Relaxed structures: F-43m SiC(110) on P42/mnm SnO2(110)

3 cells of SiC(110) on 2 of SnO2(110), with [1-10] along [001]; the film is strained by +4.2% and +3.0% in the plane and −0.8% along its normal. The learned potential PET-MAD placed the film on the substrate, for up to three pairs of terminations. DFT then relaxed up to 6 Å on each side of the interface, with the rest of the substrate held and the rest of the film rigid, and the same atoms of each slab alone.

The interface (36 C, 48 O, 36 Si and 24 Sn atoms), relaxed in r2SCAN+rVV10:
144
Lattice="3.2048 0 0 0 13.4405 0 0 0 50.4" pbc="T T F"
O 3.204 0 6.615
O 3.204 6.721 6.615
O 1.602 2.111 7.789
O 1.602 4.6 7.786
Sn 1.602 6.716 7.781
O 1.602 8.831 7.789
O 1.602 11.32 7.786
Sn 1.602 13.437 7.781
Sn 3.204 3.356 8.051
Sn 3.204 10.076 8.051
O 0.001 6.716 9.229
O 0.001 13.437 9.229
O 3.204 3.359 10.044
O 3.204 10.08 10.044
O 1.603 1.313 11.322
O 1.602 5.403 11.323
Sn 0 6.718 11.275
O 1.603 8.033 11.322
O 1.602 12.123 11.323
Sn 0 13.438 11.275
Sn 1.602 3.358 11.364
Sn 1.602 10.078 11.364
O 0 3.36 12.621
O 0 10.08 12.621
O 0 0 13.369
O 0 6.72 13.369
Sn 1.602 0 14.675
O 1.602 2.054 14.675
Sn 0 3.36 14.675
O 1.602 4.666 14.675
Sn 1.602 6.72 14.675
O 1.602 8.774 14.675
Sn 0 10.08 14.675
O 1.602 11.386 14.675
O 0 0 15.981
O 0 6.72 15.981
O 0 3.36 16.729
O 0 10.08 16.729
Sn 0 0 18.035
O 1.602 1.306 18.035
Sn 1.602 3.36 18.035
O 1.602 5.414 18.035
Sn 0 6.72 18.035
O 1.602 8.026 18.035
Sn 1.602 10.08 18.035
O 1.602 12.134 18.035
O 0 3.36 19.341
O 0 10.08 19.341
O 0 0 20.089
O 0 6.72 20.089
O 1.623 11.396 21.192
O 1.569 2.024 21.331
Sn 3.174 3.34 21.294
O 1.577 4.637 21.425
Sn 0.022 10.152 21.384
Sn 1.601 13.408 21.38
Sn 1.618 6.721 21.511
O 1.625 8.797 21.53
O 3.202 13.268 22.698
O 0.036 6.679 22.907
O 3.069 3.031 23.274
O 0.06 10.626 23.386
O 1.605 0.956 24.419
Sn 1.421 2.915 24.404
O 1.682 4.932 24.407
Sn 1.656 9.616 24.43
Sn 0.048 13.191 24.776
Sn 0.13 5.983 25.105
O 1.716 11.931 25.434
O 1.801 7.163 25.826
O 2.655 2.82 25.919
O 0.166 9.961 26.126
Si 1.776 12.436 27.146
C 0.176 13.432 27.091
Si 2.121 3.735 27.236
C 0.456 4.803 27.158
C 0.241 9.049 27.228
Si 1.857 8.021 27.29
Si 0.266 1.29 28.503
C 1.898 2.422 28.586
C 1.84 11.281 28.628
Si 0.36 5.828 28.705
Si 0.247 10.217 28.714
C 1.937 6.9 28.754
C 0.285 0.172 30.11
Si 1.879 12.5 30.135
Si 1.896 3.516 30.169
C 0.301 4.632 30.19
C 0.292 9.116 30.248
Si 1.906 8.03 30.254
Si 0.291 1.283 31.68
C 1.895 2.392 31.698
Si 0.293 5.761 31.722
C 1.895 6.867 31.739
Si 0.293 10.275 31.73
C 1.894 11.379 31.697
C 0.293 0.16 33.241
Si 1.894 3.535 33.241
C 0.293 4.64 33.241
Si 1.894 8.015 33.241
C 0.293 9.121 33.241
Si 1.894 12.496 33.241
Si 0.292 1.295 34.767
C 1.895 2.4 34.767
Si 0.292 5.775 34.767
C 1.895 6.88 34.767
Si 0.292 10.255 34.767
C 1.895 11.361 34.767
C 0.293 0.16 36.293
Si 1.894 3.535 36.293
C 0.293 4.64 36.293
Si 1.894 8.015 36.293
C 0.293 9.121 36.293
Si 1.894 12.496 36.293
Si 0.292 1.295 37.819
C 1.895 2.4 37.819
Si 0.292 5.775 37.819
C 1.895 6.88 37.819
Si 0.292 10.255 37.819
C 1.895 11.361 37.819
C 0.29 0.156 39.345
Si 1.893 3.533 39.344
C 0.29 4.636 39.345
Si 1.893 8.013 39.344
C 0.29 9.117 39.345
Si 1.893 12.493 39.344
Si 0.289 1.298 40.849
Si 0.289 5.778 40.849
Si 0.289 10.258 40.849
C 1.891 2.405 40.871
C 1.891 6.886 40.871
C 1.891 11.366 40.871
C 0.29 0.119 42.427
Si 1.892 3.533 42.444
C 0.29 4.599 42.427
Si 1.892 8.013 42.444
C 0.29 9.08 42.427
Si 1.892 12.493 42.444
Si 0.287 1.517 43.646
Si 0.287 5.998 43.646
Si 0.287 10.478 43.646
C 1.892 2.306 43.839
C 1.892 6.787 43.839
C 1.892 11.267 43.839

The strained slab of F-43m SiC(110) alone (36 C and 36 Si atoms), relaxed in r2SCAN+rVV10:
72
Lattice="3.2048 0 0 0 13.4405 0 0 0 30.24" pbc="T T F"
C 0.263 0.438 6.79
C 0.262 4.918 6.79
C 0.262 9.399 6.79
Si 1.865 4.106 6.977
Si 1.864 8.587 6.976
Si 1.865 13.067 6.976
Si 0.262 1.653 8.192
C 1.865 2.723 8.218
Si 0.262 6.134 8.191
C 1.865 7.204 8.217
Si 0.262 10.614 8.192
C 1.864 11.684 8.218
C 0.262 0.536 9.776
Si 1.864 3.908 9.785
C 0.261 5.016 9.776
Si 1.863 8.388 9.784
C 0.261 9.496 9.776
Si 1.864 12.869 9.785
Si 0.263 1.655 11.299
C 1.865 2.762 11.3
Si 0.261 6.135 11.299
C 1.863 7.242 11.3
Si 0.262 10.616 11.299
C 1.864 11.722 11.3
C 0.263 0.525 12.831
Si 1.864 3.9 12.831
C 0.263 5.005 12.831
Si 1.864 8.38 12.831
C 0.263 9.486 12.831
Si 1.864 12.861 12.831
Si 0.262 1.66 14.357
C 1.865 2.765 14.357
Si 0.262 6.14 14.357
C 1.865 7.246 14.357
Si 0.262 10.621 14.357
C 1.865 11.726 14.357
C 0.263 0.525 15.883
Si 1.864 3.9 15.883
C 0.263 5.005 15.883
Si 1.864 8.38 15.883
C 0.263 9.486 15.883
Si 1.864 12.861 15.883
Si 0.262 1.66 17.409
C 1.865 2.765 17.409
Si 0.262 6.14 17.409
C 1.865 7.246 17.409
Si 0.262 10.621 17.409
C 1.865 11.726 17.409
C 0.26 0.521 18.935
Si 1.863 3.898 18.934
C 0.26 5.001 18.935
Si 1.863 8.378 18.934
C 0.26 9.482 18.935
Si 1.863 12.858 18.934
Si 0.259 1.663 20.439
Si 0.259 6.143 20.439
Si 0.259 10.624 20.439
C 1.861 2.771 20.461
C 1.861 7.251 20.461
C 1.861 11.731 20.461
C 0.26 0.484 22.017
Si 1.862 3.898 22.034
C 0.26 4.965 22.017
Si 1.862 8.378 22.034
C 0.26 9.445 22.017
Si 1.862 12.858 22.034
Si 0.257 1.882 23.236
Si 0.257 6.363 23.236
Si 0.257 10.843 23.236
C 1.862 2.671 23.429
C 1.862 7.152 23.429
C 1.862 11.632 23.429
